Relaxed structures: GaAs0.375Sb0.625/In0.25Al0.75As on In0.28Ga0.72As(001)

Each layer is strained to the substrate's lattice, and an alloy is one quasirandom cell.

Bulk GaAs0.375Sb0.625, strained in its (001) plane (GaAs0.375Sb0.625), relaxed in r2SCAN+rVV10:
{"group": "Pm", "cell": {"a": 8.164, "b": 8.164, "c": 12.159, "beta": 90.0}, "sites": [["As", "1a", 0.0047, 0, 0.4329], ["As", "1a", 0.4955, 0, 0.9424], ["As", "1a", 0.4967, 0, 0.433], ["As", "1b", 0.4941, 0.5, 0.4328], ["As", "2c", 0.2554, 0.2464, 0.1916], ["Ga", "1a", 0.2517, 0, 0.3118], ["Ga", "1a", 0.2628, 0, 0.8181], ["Ga", "1a", 0.7359, 0, 0.8213], ["Ga", "1a", 0.7505, 0, 0.3252], ["Ga", "1b", 0.2497, 0.5, 0.808], ["Ga", "1b", 0.2612, 0.5, 0.3042], ["Ga", "1b", 0.736, 0.5, 0.3174], ["Ga", "1b", 0.7504, 0.5, 0.8119], ["Ga", "2c", 0.0013, 0.236, 0.5559], ["Ga", "2c", 0.0128, 0.2499, 0.0736], ["Ga", "2c", 0.4893, 0.2378, 0.0646], ["Ga", "2c", 0.4975, 0.2498, 0.5473], ["Sb", "1a", 0.003, 0, 0.942], ["Sb", "1b", 0.0029, 0.5, 0.4339], ["Sb", "1b", 0.0041, 0.5, 0.9418], ["Sb", "1b", 0.4963, 0.5, 0.9408], ["Sb", "2c", 0.2538, 0.2451, 0.6834], ["Sb", "2c", 0.7454, 0.2455, 0.6834], ["Sb", "2c", 0.7468, 0.2461, 0.1915]]}

Bulk In0.25Al0.75As, strained in its (001) plane (12 Al, 16 As and 4 In atoms), relaxed in r2SCAN+rVV10:
32
Lattice="8.1642 0 0 0 8.1642 0 0 0 11.517" pbc="T T T"
Al 4.128 4.098 0.695
Al 8.116 4.102 0.693
Al 4.135 8.146 0.696
In 8.109 8.143 0.694
As 2.038 4.083 1.982
As 2.138 0 2.07
As 6.122 4.095 2.182
As 6.023 8.157 2.271
In 2.054 2.064 3.627
Al 6.108 2.059 3.631
In 2.055 6.101 3.627
Al 6.109 6.109 3.623
As 4.178 2.05 5.149
As 8.067 2.042 5.126
As 4.192 6.113 5.127
As 8.056 6.123 5.103
Al 4.123 4.095 6.503
Al 8.116 4.096 6.5
Al 4.126 8.15 6.508
Al 8.12 8.151 6.504
As 2.048 4.179 7.808
As 2.041 8.068 7.833
As 6.109 4.082 7.94
As 6.124 0 7.963
In 2.064 2.054 9.332
Al 6.106 2.055 9.337
Al 2.06 6.108 9.326
Al 6.11 6.109 9.336
As 8.158 6.024 10.684
As 8.059 2.139 10.772
As 4.097 6.122 10.771
As 4.196 2.039 10.86

A superlattice of the two layers (17 Al, 35 As, 24 Ga, 7 In and 13 Sb atoms), relaxed in r2SCAN:
96
Lattice="8.1642 0 0 0 8.1642 0 0 0 35.532" pbc="T T T"
Ga 0.061 0.001 0.839
Ga 4.026 0.031 0.818
Ga 0.06 4.082 0.85
Ga 4.027 4.054 0.858
As 2.055 0.017 2.288
As 2.049 4.066 2.305
Sb 6.113 0.018 2.371
Sb 6.119 4.066 2.389
Ga 2.096 6.126 3.695
Ga 2.045 2.038 3.762
Ga 6.027 6.128 3.92
Ga 6.125 2.038 3.981
As 0.046 2.039 5.278
As 4.037 2.04 5.271
Sb 0.034 6.126 5.331
As 4.012 6.125 5.267
Ga 4.051 0.001 6.672
Ga 4.051 4.082 6.672
Ga 0.017 0.126 6.792
Ga 0.018 3.958 6.791
Sb 2.071 0.044 8.344
Sb 6.084 0.04 8.33
Sb 2.073 4.04 8.348
Sb 6.083 4.044 8.334
Ga 2.033 6.127 9.86
Ga 6.132 6.127 9.904
Ga 2.14 2.038 9.988
Ga 6.009 2.039 10.019
Sb 0.024 2.043 11.509
As 4.044 2.032 11.489
Sb 0.036 6.128 11.504
Sb 4.051 6.135 11.471
Ga 3.999 0.105 12.997
Ga 3.994 3.981 12.954
Ga 0.113 0.004 13.123
Ga 0.112 4.085 13.117
As 2.118 4.056 14.534
Sb 6.073 4.053 14.51
As 2.1 0.038 14.565
Sb 6.095 0.044 14.55
Ga 2.176 6.117 15.927
Ga 2.083 2.062 16.033
Ga 5.963 6.115 16.05
Ga 6.114 2.067 16.167
Sb 0.008 6.035 17.395
As 4.077 2.044 17.549
As 0.032 2.139 17.451
As 4.052 6.124 17.553
Al 4.1 0.01 18.96
In 8.141 0.072 19.018
Al 8.149 3.997 19.024
Al 4.094 4.074 18.958
As 2.054 4.061 20.319
As 2.155 0.013 20.406
As 6.104 4.055 20.449
As 6.007 0.017 20.535
Al 6.09 2.051 21.942
In 2.056 6.099 21.939
Al 6.109 6.105 21.879
In 2.076 2.059 21.978
As 8.06 2.039 23.433
As 4.208 6.109 23.421
As 8.043 6.12 23.394
As 4.193 2.047 23.494
Al 4.13 4.103 24.824
Al 8.114 4.096 24.807
Al 4.133 8.136 24.827
Al 8.117 8.144 24.81
As 2.047 4.178 26.126
As 2.041 8.063 26.148
As 6.115 4.083 26.258
As 6.128 8.159 26.279
Al 2.061 6.107 27.65
In 2.066 2.051 27.662
Al 6.112 2.053 27.651
Al 6.114 6.108 27.652
As 8.152 6.025 29.003
As 8.052 2.134 29.103
As 4.108 6.122 29.092
As 4.21 2.037 29.186
Al 4.145 4.101 30.537
Al 8.104 4.108 30.533
Al 4.153 8.142 30.545
In 8.094 8.133 30.545
As 2.039 4.091 31.787
As 2.141 8.155 31.888
As 6.126 4.107 32.06
As 6.022 8.143 32.161
In 2.036 2.069 33.416
In 2.064 6.094 33.446
Al 6.112 2.063 33.502
Al 6.105 6.102 33.551
As 8.102 2.046 34.969
As 4.132 2.065 34.957
As 4.137 6.103 35.023
As 8.115 6.118 34.981
